Relaxed crystal structures

NaLiCO3 (P1), relaxed in r2SCAN:
{"group": "P1", "cell": {"a": 3.282, "b": 14.23, "c": 14.246, "alpha": 60.1, "beta": 87.5, "gamma": 87.75}, "sites": [["Na", "1a", 0, 0, 0], ["Na", "1a", -0.0034, 0.0248, 0.6876], ["Na", "1a", 0.0156, 0.7049, 0.3612], ["Na", "1a", 0.0492, 0.6381, 0.0667], ["Na", "1a", 0.0693, 0.6747, 0.6754], ["Na", "1a", 0.0723, 0.3144, 0.7148], ["Na", "1a", 0.1125, 0.325, 0.3519], ["Na", "1a", 0.9542, 0.9941, 0.3866], ["Na", "1a", 0.9926, 0.3558, 0.0358], ["Li", "1a", 0.4719, 0.1959, 0.2414], ["Li", "1a", 0.4889, 0.9238, 0.2281], ["Li", "1a", 0.5088, 0.2239, 0.9326], ["Li", "1a", 0.5064, 0.8663, 0.9156], ["Li", "1a", 0.5312, 0.8797, 0.6311], ["Li", "1a", 0.5463, 0.5493, 0.5842], ["Li", "1a", 0.5462, 0.5715, 0.9094], ["Li", "1a", 0.5617, 0.5532, 0.2845], ["Li", "1a", 0.601, 0.2683, 0.555], ["C", "1a", 0.0317, 0.7655, 0.8231], ["C", "1a", 0.066, 0.4612, 0.4774], ["C", "1a", 0.516, 0.7955, 0.4723], ["C", "1a", 0.5217, 0.7811, 0.1429], ["C", "1a", 0.5279, 0.1103, 0.7997], ["C", "1a", 0.5233, 0.1156, 0.4756], ["C", "1a", 0.543, 0.4478, 0.8087], ["C", "1a", 0.5462, 0.4387, 0.1554], ["C", "1a", 0.9888, 0.1172, 0.1273], ["O", "1a", 0.0239, 0.7958, 0.8947], ["O", "1a", 0.0218, 0.8369, 0.7215], ["O", "1a", 0.0494, 0.6639, 0.8521], ["O", "1a", 0.045, 0.5321, 0.3759], ["O", "1a", 0.0568, 0.4912, 0.5492], ["O", "1a", 0.0964, 0.3593, 0.5078], ["O", "1a", 0.4254, 0.1097, 0.3923], ["O", "1a", 0.4367, 0.3475, 0.1667], ["O", "1a", 0.4694, 0.881, 0.3792], ["O", "1a", 0.4673, 0.0175, 0.8083], ["O", "1a", 0.4771, 0.7009, 0.4834], ["O", "1a", 0.492, 0.1218, 0.8835], ["O", "1a", 0.5119, 0.4401, 0.9027], ["O", "1a", 0.5097, 0.8672, 0.0492], ["O", "1a", 0.5263, 0.687, 0.1506], ["O", "1a", 0.5288, 0.789, 0.2289], ["O", "1a", 0.5233, 0.0301, 0.5694], ["O", "1a", 0.5402, 0.3617, 0.8004], ["O", "1a", 0.5767, 0.5416, 0.723], ["O", "1a", 0.5857, 0.5215, 0.0602], ["O", "1a", 0.6029, 0.8048, 0.5546], ["O", "1a", 0.6148, 0.4466, 0.2394], ["O", "1a", 0.6257, 0.1918, 0.7067], ["O", "1a", 0.6207, 0.207, 0.4651], ["O", "1a", 0.9884, 0.1479, 0.1987], ["O", "1a", 0.985, 0.0154, 0.1577], ["O", "1a", 0.9927, 0.1892, 0.0258]]}
